Relaxed structures from a DFT study of these cases:
- Mg on Ga's site with added H near the interface of amorphous Al2O3 on amorphous InGaZnO4
- Mg on Ga's site near the interface of amorphous Al2O3 on amorphous InGaZnO4

They can include metastable forms and reference structures, such as a clean host or a free molecule. Learned potentials proposed many of the starting structures, and made any amorphous part.

A periodic cell (Al52Ga19HIn20MgO158Zn20, charge +2), relaxed in r2SCAN:
271
Lattice="11 0 0 0 11 0 0 0 25.6374" pbc="T T T"
O 7.582 9.474 0.234
O 0.286 9.908 0.249
Ga 8.299 3.744 0.285
In 2.583 3.942 0.502
Zn 6.934 0.238 0.68
Zn 3.55 0.527 0.675
O 5.707 7.18 0.674
Ga 5.696 5.289 1.082
O 8.976 5.312 1.092
In 3.574 7.5 1.096
O 1.392 7.711 1.145
In 9.419 9.083 1.063
O 5.852 3.221 1.181
In 10.961 6.133 1.165
O 3.845 5.373 1.343
O 3.082 2.188 1.645
O 9.101 2.703 1.618
Zn 0.015 2.88 1.643
O 3.356 9.799 1.6
O 0.406 0.959 1.747
Zn 1.477 9.633 1.852
O 0.932 4.47 2.193
O 5.841 0.283 2.364
O 9.651 7.525 2.543
O 8.81 10.6 2.472
Ga 5.812 2.113 2.583
O 6.395 5.54 2.879
Zn 8.448 5.809 2.946
Ga 10.387 0.282 3.107
O 4.288 7.681 3.112
Ga 2.845 2.004 3.441
Zn 8.868 2.854 3.523
O 0.416 9.711 3.518
In 4.285 9.864 3.495
O 1.068 6.711 3.741
O 7.166 2.095 3.848
O 4.598 2.676 3.897
Zn 4.965 4.683 3.951
Ga 1.337 4.864 3.987
Ga 10.739 7.966 3.983
In 7.381 10.907 4.128
O 2.915 0.338 4.159
O 9.371 4.547 4.231
Zn 2.882 7.114 4.322
In 6.033 7.307 4.299
O 1.645 2.996 4.373
O 10.116 1.46 4.499
O 6.042 9.367 4.457
O 3.205 5.178 4.591
O 7.926 6.876 5.016
Zn 1.627 10.165 5.057
O 2.985 8.817 5.184
Ga 5.696 2.398 5.51
O 6.155 4.225 5.543
O 8.778 10.047 5.468
Zn 0.151 2.913 5.671
O 10.642 8.095 5.79
O 6.553 0.858 5.938
O 0.843 4.888 5.921
In 8.339 4.98 5.948
O 5.05 6.818 6.139
In 2.791 4.029 6.401
In 9.77 0.523 6.489
O 4.127 2.301 6.602
In 8.653 8.233 6.591
O 0.831 10.734 6.743
Zn 0.284 6.519 6.753
O 9.727 2.619 7.037
In 3.885 8.262 7.014
Zn 2.725 0.89 7.15
O 1.5 2.51 7.205
Zn 5.679 5.342 7.277
O 9.387 6.282 7.412
O 4.111 10.339 7.402
O 1.737 7.666 7.646
O 7.446 4.382 7.742
In 6.312 10.808 7.675
O 7.034 8.805 7.801
Ga 0.818 9.296 7.926
O 4.043 4.498 8.035
O 8.422 0.4 8.131
In 8.076 2.518 8.524
Ga 4.386 2.679 8.563
O 10.106 9.043 8.623
O 6.062 1.886 8.653
In 0.177 3.014 8.773
Zn 8.444 5.51 9.021
O 3.315 1.151 9.14
O 6.063 6.113 9.135
O 4.197 8.259 9.18
Ga 3.85 10.165 9.339
O 1.92 9.744 9.399
O 10.946 1.098 9.562
Zn 2.211 7.535 9.595
O 9.382 3.809 9.685
In 6.387 8.181 9.694
O 5.704 10.386 9.788
O 1.529 3.975 10.011
In 9.35 10.904 9.977
Ga 9.972 7.928 10.142
Zn 1.664 0.537 10.16
Ga 4.874 5.249 10.214
O 8.341 7.05 10.245
O 4.487 3.429 10.383
O 0.458 6.919 10.39
Zn 6.071 1.235 10.544
O 8.028 1.458 10.57
O 3.297 6.285 10.632
Ga 2.793 3.162 11.165
O 9.748 9.373 11.314
H 2.997 5.651 11.39
In 0.709 5.227 11.565
O 2.137 1.553 11.698
O 3.424 9.522 11.748
In 9.076 2.742 11.793
Mg 4.323 7.645 11.771
O 5.557 5.915 11.877
O 6.076 8.557 11.913
Zn 7.577 6.319 12.013
O 5.2 1.232 12.219
O 10.86 3.529 12.359
O 2.765 4.572 12.371
O 8.198 4.571 12.422
Zn 5.079 10.326 12.414
O 10.08 0.993 12.788
Ga 0.901 1.29 13.023
Ga 9.835 8.989 13.132
Ga 2.35 9.137 13.234
Zn 4.391 5.105 13.341
O 8.379 7.742 13.27
O 3.392 7.428 13.425
O 0.592 8.294 13.367
Ga 5.888 2.081 13.644
O 0.341 5.622 13.609
O 7.755 2.205 13.707
Ga 6.747 8.461 13.742
O 1.555 10.764 13.834
O 5.848 3.905 13.917
Al 7.742 4.08 14.061
O 6.284 10.211 14.064
Al 0.019 3.98 14.168
O 0.997 2.51 14.347
Al 0.629 7 14.592
O 9.514 9.94 14.654
In 9.29 1.068 14.806
O 9.386 3.733 14.893
O 7.489 5.594 15.035
O 3.146 9.266 15.057
O 5.78 7.629 15.209
O 5.321 1.492 15.341
O 4.154 5.723 15.285
Al 3.671 7.539 15.254
O 1.999 6.768 15.619
O 10.258 7.264 15.649
Al 1.957 10.47 15.57
Al 6.18 10.963 15.657
O 3.08 3.426 15.816
Al 5.846 5.74 15.813
O 0.666 4.287 16.027
Al 2.466 5.074 16.047
Al 8.687 6.511 16.027
Al 1.427 2.531 16.089
Al 9.871 8.989 16.141
O 7.812 0.365 16.221
O 2.271 1.004 16.293
O 0.531 9.686 16.347
Al 4.603 2.785 16.397
O 8.216 8.244 16.378
O 10.544 1.882 16.503
Al 9.779 3.559 16.706
O 5.762 4.124 16.721
O 5.552 9.769 16.783
Al 6.541 8.239 16.92
O 8.938 5.17 17.199
O 8.066 2.838 17.288
O 3.953 7.684 17.256
O 6.638 6.398 17.378
Al 7.269 4.372 17.619
O 2.778 10.191 17.721
Al 7.892 1.173 17.793
O 2.502 5.246 17.82
Al 4.225 9.318 17.846
O 4.318 1.963 17.916
O 1.559 2.599 18.045
Al 2.665 1.067 18.133
Al 1.043 9.611 18.051
Al 2.753 6.898 18.323
O 10.337 3.534 18.503
O 1.381 7.965 18.544
O 10.184 9.111 18.473
Al 10.897 1.793 18.623
Al 1.172 4.313 18.642
O 6.485 0.543 18.653
O 6.75 8.518 18.709
O 0.884 0.216 18.82
O 9.328 0.823 18.753
O 0.13 5.76 18.92
Al 9.452 5.06 19.218
Al 7.205 6.808 19.151
Al 10.704 7.465 19.236
O 7.473 4.776 19.335
O 8.957 6.861 19.337
Al 5.129 1.542 19.468
O 4.567 9.358 19.641
Al 9.489 10.3 19.629
Al 6.393 9.985 19.795
O 3.353 0.925 19.883
O 3.472 6.751 19.933
O 1.895 4.248 20.336
O 0.456 1.924 20.436
O 5.959 6.412 20.365
O 5.996 2.828 20.455
O 8.011 10.176 20.508
Al 0.987 0.206 20.705
Al 6.161 4.645 20.796
Al 4.852 7.786 20.75
O 5.579 0.375 20.884
O 9.763 4.718 20.946
O 2.1 9.776 20.851
Al 3.781 10.515 20.938
Al 2.965 5.484 21.044
O 0.129 7.49 20.979
O 10.473 10.333 21.055
Al 1.312 3 21.473
O 6.203 8.802 21.473
O 4.382 4.592 21.649
Al 6.599 1.677 21.819
Al 0.049 5.773 21.818
Al 1.695 8.206 21.78
O 3.617 8.214 22.026
O 1.811 6.297 22.12
Al 7.604 9.627 22.14
O 8.269 2.343 22.246
O 7.193 4.861 22.309
Al 8.866 4.181 22.395
O 1 0.477 22.522
O 2.7 2.46 22.503
O 0.45 3.99 22.63
O 3.878 10.935 22.759
Al 4.147 3.378 22.925
Al 10.616 10.242 22.861
O 7.006 0.115 23.02
O 9.073 9.079 22.986
O 5.617 2.408 23.134
O 9.79 5.957 23.086
Al 2.473 0.852 23.305
O 0.778 8.861 23.273
O 5.031 6.432 23.644
Al 6.591 5.759 23.722
Al 4.154 7.907 23.656
Al 5.36 10.828 23.745
Al 9.28 7.47 23.774
Al 8.695 1.696 23.863
O 10.004 0.521 24.181
O 9.321 3.54 24.197
O 7.587 7.165 24.209
Al 0.11 3.924 24.329
O 5.367 9.124 24.263
O 4.065 3.479 24.694
O 2.83 8.037 24.778
O 2.15 0.524 24.964
Al 5.714 2.641 25.028
Al 1.051 8.395 25.02
O 6.702 4.604 25.104
O 5.205 0.808 25.236
O 7.516 1.955 25.191
O 1.004 5.139 25.216
O 10.274 7.661 25.237
Al 6.562 8.219 25.217
O 0.585 2.566 25.347
Al 0.445 0.735 25.504

A periodic cell (Al52Ga19HIn20MgO158Zn20, charge +2), relaxed in r2SCAN:
271
Lattice="11 0 0 0 11 0 0 0 25.6374" pbc="T T T"
O 7.58 9.477 0.231
O 0.287 9.912 0.247
Ga 8.297 3.746 0.294
In 2.582 3.944 0.499
Zn 6.945 0.244 0.689
Zn 3.558 0.529 0.683
O 5.712 7.178 0.675
Ga 5.697 5.291 1.087
O 8.972 5.315 1.098
In 3.579 7.502 1.095
O 1.393 7.714 1.145
In 9.417 9.086 1.06
O 5.859 3.226 1.182
In 10.956 6.139 1.167
O 3.844 5.375 1.34
O 3.093 2.194 1.647
O 9.094 2.694 1.622
Zn 0.006 2.887 1.643
O 3.354 9.802 1.607
O 0.41 0.966 1.748
Zn 1.475 9.635 1.849
O 0.929 4.474 2.188
O 5.84 0.291 2.369
O 9.638 7.532 2.545
O 8.799 10.606 2.468
Ga 5.8 2.122 2.586
O 6.391 5.54 2.89
Zn 8.442 5.809 2.953
Ga 10.376 0.294 3.097
O 4.288 7.681 3.113
Ga 2.839 2.01 3.439
Zn 8.851 2.865 3.521
O 0.403 9.719 3.507
In 4.278 9.867 3.504
O 1.05 6.715 3.738
O 7.148 2.111 3.86
O 4.588 2.688 3.903
Zn 4.964 4.692 3.969
Ga 1.336 4.869 3.979
Ga 10.726 7.976 3.983
In 7.372 10.912 4.129
O 2.914 0.351 4.171
O 9.346 4.549 4.254
Zn 2.866 7.122 4.305
In 6.024 7.31 4.315
O 1.634 3.002 4.364
O 10.1 1.464 4.494
O 6.034 9.369 4.462
O 3.198 5.187 4.595
O 7.913 6.885 5.04
Zn 1.612 10.172 5.04
O 2.974 8.826 5.17
Ga 5.693 2.401 5.507
O 8.757 10.055 5.483
Zn 0.116 2.931 5.646
O 6.133 4.232 5.585
O 10.64 8.117 5.79
O 6.533 0.854 5.934
O 0.834 4.887 5.91
In 8.304 4.985 5.97
O 5.041 6.815 6.162
In 2.775 4.027 6.39
In 9.755 0.535 6.49
O 4.117 2.309 6.606
In 8.649 8.241 6.611
Zn 0.281 6.521 6.726
O 0.817 10.741 6.727
O 9.697 2.63 7.024
In 3.858 8.26 7.003
Zn 2.704 0.89 7.115
O 1.478 2.497 7.164
Zn 5.66 5.35 7.333
O 9.406 6.282 7.4
O 4.107 10.342 7.377
O 1.732 7.671 7.61
In 6.311 10.801 7.672
O 7.426 4.434 7.804
O 7.004 8.796 7.811
Ga 0.777 9.28 7.88
O 8.4 0.407 8.137
O 3.991 4.496 8.061
In 8.06 2.535 8.519
O 6.055 1.862 8.637
Ga 4.378 2.663 8.55
O 10.064 9.033 8.58
In 0.209 2.996 8.761
Zn 8.563 5.492 9.027
O 3.28 1.138 9.135
O 5.856 6.122 9.181
O 4.142 8.288 9.199
Ga 3.827 10.201 9.291
O 1.891 9.726 9.36
O 10.912 1.08 9.527
O 9.428 3.789 9.649
Zn 2.176 7.569 9.573
In 6.323 8.152 9.688
O 5.667 10.389 9.811
O 1.648 3.797 10.009
In 9.307 10.917 9.985
Zn 1.594 0.481 10.138
Ga 9.925 7.903 10.095
Ga 4.568 5.253 10.173
O 8.272 7.041 10.203
O 0.407 6.901 10.317
O 4.515 3.376 10.36
Zn 6.085 1.259 10.549
O 8.039 1.51 10.588
O 3.038 6.259 10.686
Ga 2.883 2.954 11.169
O 9.721 9.354 11.278
In 1.151 5.291 11.482
O 2.161 1.377 11.708
In 9.183 2.834 11.728
Mg 4.192 7.575 11.733
O 5.432 5.859 11.843
O 3.354 9.46 11.832
Zn 7.462 6.264 11.933
O 5.962 8.491 11.924
O 5.231 1.217 12.241
O 10.894 3.787 12.285
O 8.127 4.547 12.377
Zn 5.029 10.305 12.392
O 2.887 4.23 12.51
O 10.132 1.104 12.746
Ga 0.942 1.285 13.06
Ga 9.779 8.904 13.075
O 8.316 7.699 13.21
Zn 4.497 4.848 13.256
Ga 2.238 9.236 13.262
H 2.677 6.503 13.386
O 3.248 7.287 13.432
O 0.561 8.293 13.383
O 0.81 5.656 13.618
Ga 5.982 2.013 13.673
Ga 6.701 8.438 13.714
O 7.832 2.21 13.773
O 5.921 3.837 13.97
O 1.48 10.79 13.962
Al 0.122 4.084 14.079
Al 7.8 4.088 14.053
O 6.285 10.198 14.053
O 1.084 2.604 14.276
O 9.489 9.919 14.558
Al 0.665 7.026 14.65
In 9.321 1.036 14.767
O 9.478 3.921 14.818
O 7.456 5.596 15.019
O 3.127 9.225 14.996
O 5.725 7.63 15.192
O 4.137 5.707 15.274
Al 3.69 7.533 15.34
O 5.359 1.464 15.362
O 10.212 7.238 15.576
O 2.01 6.819 15.731
Al 1.988 10.43 15.677
Al 6.211 10.93 15.66
O 3.099 3.418 15.834
Al 5.824 5.708 15.811
O 0.699 4.307 16.044
Al 8.649 6.493 16.019
Al 9.832 8.983 16.037
Al 1.436 2.545 16.052
Al 2.487 5.072 16.06
O 7.856 0.298 16.217
O 2.265 1.017 16.294
O 8.2 8.245 16.346
O 10.553 1.911 16.359
Al 4.617 2.762 16.402
O 0.475 9.657 16.36
Al 9.829 3.596 16.635
O 5.76 4.111 16.742
O 5.536 9.762 16.782
Al 6.527 8.233 16.921
O 8.094 2.817 17.2
O 8.936 5.164 17.184
O 3.976 7.683 17.277
O 6.643 6.406 17.352
Al 7.292 4.329 17.603
O 2.735 10.152 17.629
Al 7.921 1.163 17.761
O 2.532 5.234 17.837
O 4.313 1.94 17.917
Al 4.21 9.326 17.855
O 1.542 2.595 18.044
Al 2.647 1.072 18.13
Al 0.982 9.591 18.076
Al 2.748 6.894 18.326
O 10.33 3.522 18.47
O 6.509 0.55 18.637
Al 1.179 4.319 18.629
O 1.38 7.957 18.56
O 10.195 9.108 18.564
O 9.356 0.832 18.737
Al 10.914 1.812 18.682
O 6.759 8.517 18.703
O 0.903 0.219 18.824
O 0.127 5.753 18.905
Al 7.208 6.799 19.135
Al 9.455 5.046 19.212
O 7.479 4.747 19.315
O 8.953 6.841 19.334
Al 10.698 7.452 19.263
Al 5.137 1.528 19.462
O 4.56 9.359 19.63
Al 9.489 10.321 19.656
Al 6.399 9.982 19.788
O 3.347 0.898 19.87
O 3.474 6.753 19.936
O 1.893 4.25 20.334
O 5.962 6.398 20.343
O 0.464 1.926 20.457
O 5.997 2.814 20.452
O 8.005 10.2 20.516
Al 1 0.203 20.722
Al 4.858 7.774 20.746
Al 6.163 4.633 20.784
O 5.576 0.365 20.87
O 9.775 4.701 20.941
O 2.095 9.765 20.852
Al 3.782 10.5 20.945
Al 2.969 5.482 21.042
O 0.127 7.475 20.999
O 10.468 10.368 21.078
Al 1.323 3.009 21.483
O 6.212 8.793 21.452
O 4.387 4.586 21.637
Al 6.601 1.666 21.82
Al 0.058 5.765 21.824
Al 1.695 8.195 21.785
O 3.627 8.226 22.021
O 1.826 6.292 22.13
Al 7.602 9.625 22.14
O 8.272 2.34 22.248
O 7.194 4.86 22.299
Al 8.867 4.183 22.39
O 1.018 0.474 22.535
O 2.711 2.461 22.502
O 0.462 3.994 22.639
O 3.885 10.937 22.762
Al 4.157 3.382 22.924
Al 10.621 10.247 22.874
O 6.995 0.109 23.014
O 9.073 9.079 22.987
O 5.623 2.408 23.133
O 9.788 5.948 23.085
Al 2.486 0.858 23.315
O 0.779 8.86 23.277
O 5.032 6.428 23.627
Al 6.591 5.756 23.715
Al 4.156 7.902 23.652
Al 9.282 7.467 23.77
Al 5.361 10.824 23.755
Al 8.707 1.71 23.869
O 10.01 0.529 24.186
O 9.324 3.541 24.198
O 7.587 7.163 24.205
Al 0.11 3.932 24.334
O 5.37 9.118 24.261
O 4.068 3.479 24.693
O 2.834 8.037 24.778
O 2.159 0.531 24.973
Al 5.72 2.645 25.027
Al 1.053 8.393 25.021
O 6.702 4.602 25.1
O 5.21 0.81 25.241
O 7.518 1.955 25.19
O 1.003 5.149 25.218
O 10.274 7.662 25.236
Al 6.565 8.216 25.217
O 0.591 2.574 25.349
Al 0.452 0.741 25.507

A periodic cell (Al52Ga19HIn20MgO158Zn20, charge +1, net moment 1 μB), relaxed in r2SCAN:
271
Lattice="11 0 0 0 11 0 0 0 25.6374" pbc="T T T"
O 7.576 9.484 0.215
O 0.276 9.918 0.236
Ga 8.296 3.752 0.306
In 2.574 3.946 0.491
Zn 6.952 0.256 0.677
Zn 3.551 0.533 0.67
O 5.708 7.185 0.651
In 9.412 9.089 1.04
Ga 5.694 5.301 1.072
O 8.976 5.321 1.094
In 3.581 7.512 1.07
O 1.392 7.722 1.128
O 5.851 3.228 1.172
In 10.952 6.144 1.159
O 3.839 5.385 1.315
O 3.095 2.196 1.636
O 9.078 2.652 1.597
Zn 10.978 2.89 1.627
O 3.347 9.813 1.597
O 0.414 0.971 1.738
Zn 1.47 9.646 1.829
O 0.933 4.46 2.166
O 5.831 0.283 2.353
O 8.792 10.606 2.45
O 9.636 7.545 2.522
Ga 5.791 2.115 2.567
O 6.399 5.548 2.862
Zn 8.452 5.813 2.947
Ga 10.366 0.305 3.076
O 4.309 7.692 3.077
Ga 2.842 2.01 3.425
Zn 8.844 2.873 3.49
O 0.395 9.729 3.477
In 4.274 9.873 3.49
O 1.041 6.708 3.679
O 7.15 2.1 3.825
O 4.591 2.684 3.89
Ga 1.327 4.87 3.949
Ga 10.734 7.983 3.948
Zn 4.992 4.691 3.961
In 7.374 10.911 4.107
O 2.911 0.359 4.179
O 9.381 4.536 4.241
Zn 2.865 7.111 4.222
In 6.041 7.314 4.284
O 1.647 3.006 4.362
O 10.104 1.468 4.479
O 3.207 5.189 4.548
O 6.029 9.375 4.458
O 7.945 6.879 4.979
Zn 1.587 10.17 5.016
O 2.938 8.813 5.097
Ga 5.733 2.42 5.48
O 6.178 4.23 5.539
O 8.766 10.063 5.463
Zn 0.094 2.96 5.622
O 10.676 8.138 5.75
O 6.569 0.872 5.913
O 0.843 4.905 5.873
In 8.322 4.982 5.949
O 5.073 6.818 6.126
In 2.771 4.012 6.312
In 9.762 0.544 6.476
O 4.143 2.348 6.581
In 8.688 8.23 6.557
Zn 0.318 6.544 6.709
O 0.824 10.747 6.714
In 3.847 8.273 6.903
Zn 2.708 0.901 7.032
O 9.712 2.634 7.015
O 1.487 2.513 7.136
O 4.105 10.381 7.246
Zn 5.717 5.38 7.314
O 9.444 6.298 7.353
O 1.737 7.677 7.608
In 6.354 10.802 7.629
O 7.039 8.782 7.735
O 7.464 4.47 7.793
Ga 0.807 9.291 7.877
O 3.969 4.531 8.001
O 8.425 0.418 8.131
Ga 4.388 2.623 8.514
In 8.082 2.568 8.509
O 6.085 1.904 8.604
O 10.11 9.059 8.6
In 0.251 3.008 8.761
Zn 8.648 5.499 9.004
O 4.17 8.306 9.016
O 3.273 1.139 9.065
Ga 3.861 10.216 9.151
O 5.838 6.037 9.326
O 1.944 9.741 9.347
O 10.951 1.096 9.529
In 6.317 8.066 9.545
O 9.475 3.793 9.639
Zn 2.244 7.646 9.611
O 5.66 10.453 9.683
Ga 4.274 5.212 9.782
O 1.693 3.884 9.977
In 9.338 10.934 9.981
Zn 1.636 0.48 10.131
Ga 10.004 7.94 10.122
O 8.378 7.041 10.174
O 4.466 3.403 10.295
O 0.493 6.949 10.376
Zn 6.111 1.235 10.508
O 8.061 1.524 10.574
O 3.166 6.321 10.732
Ga 2.875 2.98 11.171
O 9.801 9.399 11.301
In 1.17 5.31 11.528
O 6.021 8.651 11.546
O 2.162 1.394 11.701
In 9.188 2.858 11.723
Mg 4.282 7.565 11.84
O 3.396 9.405 11.895
Zn 7.807 6.347 11.973
O 5.276 1.178 12.218
O 10.911 3.779 12.271
O 8.095 4.534 12.375
Zn 5.062 10.276 12.399
O 2.838 4.229 12.498
O 5.97 6.806 12.667
O 10.121 1.099 12.76
Ga 0.937 1.285 13.057
Ga 9.825 9.01 13.121
O 8.432 7.78 13.27
Ga 2.262 9.208 13.305
H 2.748 6.455 13.406
O 0.574 8.31 13.431
O 3.237 7.283 13.508
Ga 5.981 2.011 13.65
O 0.771 5.651 13.664
O 7.815 2.223 13.783
Ga 6.679 8.18 13.783
O 5.834 3.822 13.946
Zn 3.996 4.322 13.918
Al 7.741 4.101 14.045
O 6.233 9.982 14.042
O 1.516 10.798 13.961
Al 0.086 4.063 14.055
O 1.03 2.582 14.306
O 9.533 9.965 14.644
Al 0.65 7.033 14.684
In 9.312 1.065 14.787
O 9.458 3.909 14.835
O 7.439 5.597 15.047
O 3.131 9.221 15.051
O 5.328 1.395 15.322
O 4.085 5.7 15.411
Al 3.66 7.525 15.415
O 5.69 7.579 15.365
O 10.213 7.24 15.639
Al 6.183 10.842 15.604
O 3.137 3.43 15.741
Al 1.988 10.438 15.686
O 1.971 6.817 15.794
Al 5.808 5.718 15.861
Al 8.652 6.485 16.049
Al 1.384 2.522 16.065
O 0.706 4.285 16.094
Al 9.832 8.982 16.114
O 7.798 0.303 16.189
Al 2.419 5.08 16.152
O 2.274 1.031 16.298
O 10.539 1.903 16.417
Al 4.636 2.707 16.402
O 8.178 8.231 16.37
O 0.501 9.649 16.376
Al 9.802 3.588 16.66
O 5.756 4.077 16.738
O 5.531 9.751 16.815
Al 6.512 8.207 16.971
O 8.074 2.809 17.218
O 8.927 5.15 17.203
O 3.935 7.679 17.34
O 6.643 6.354 17.419
Al 7.274 4.331 17.628
Al 7.88 1.145 17.748
O 2.735 10.17 17.657
O 4.301 1.936 17.924
O 2.53 5.209 17.903
Al 4.198 9.325 17.879
O 1.542 2.594 18.045
Al 2.635 1.067 18.146
Al 0.989 9.584 18.088
Al 2.724 6.883 18.386
O 10.316 3.51 18.491
O 10.17 9.096 18.525
O 1.37 7.961 18.602
O 6.486 0.536 18.653
O 9.325 0.806 18.716
Al 10.883 1.795 18.655
Al 1.145 4.306 18.667
O 6.744 8.495 18.738
O 0.88 0.215 18.818
O 0.112 5.752 18.886
Al 9.451 5.045 19.224
Al 7.204 6.779 19.175
O 7.476 4.723 19.346
Al 10.685 7.439 19.287
O 8.94 6.835 19.353
Al 5.122 1.512 19.478
O 4.549 9.349 19.649
Al 9.468 10.304 19.642
Al 6.381 9.971 19.808
O 3.34 0.887 19.88
O 3.461 6.74 19.981
O 0.447 1.923 20.441
O 1.869 4.247 20.363
O 5.95 6.382 20.37
O 5.986 2.799 20.459
O 7.993 10.189 20.518
Al 0.975 0.203 20.715
Al 6.155 4.616 20.8
Al 4.851 7.761 20.767
O 2.066 9.765 20.846
O 5.565 0.352 20.887
O 9.781 4.702 20.947
O 0.107 7.477 21.012
Al 3.757 10.474 20.961
Al 2.95 5.47 21.086
O 10.447 10.369 21.066
Al 1.292 2.995 21.492
O 6.208 8.78 21.466
O 4.379 4.565 21.645
Al 6.601 1.657 21.823
Al 0.061 5.782 21.825
Al 1.666 8.178 21.778
O 3.615 8.266 22.016
Al 7.596 9.619 22.145
O 8.268 2.339 22.249
O 1.827 6.287 22.175
O 7.191 4.851 22.307
Al 8.875 4.193 22.394
O 0.995 0.483 22.526
O 2.692 2.454 22.502
O 0.438 3.978 22.647
O 3.867 10.938 22.767
Al 4.144 3.362 22.922
Al 10.607 10.246 22.865
O 6.99 0.104 23.014
O 9.068 9.08 22.989
O 5.612 2.392 23.131
O 9.784 5.936 23.095
Al 2.465 0.854 23.31
O 0.772 8.872 23.274
O 5.028 6.447 23.592
Al 4.148 7.917 23.64
Al 6.58 5.763 23.709
Al 5.351 10.835 23.748
Al 9.28 7.463 23.762
Al 8.704 1.721 23.871
O 10 0.532 24.184
O 9.313 3.541 24.208
O 7.582 7.17 24.191
Al 0.097 3.941 24.339
O 5.361 9.129 24.255
O 4.061 3.475 24.688
O 2.83 8.054 24.767
O 2.144 0.53 24.968
Al 5.714 2.645 25.023
Al 1.046 8.4 25.009
O 6.694 4.611 25.096
O 5.199 0.812 25.237
O 7.502 1.954 25.179
O 0.998 5.156 25.213
O 10.272 7.665 25.224
Al 6.561 8.225 25.201
O 0.589 2.579 25.343
Al 0.44 0.747 25.501
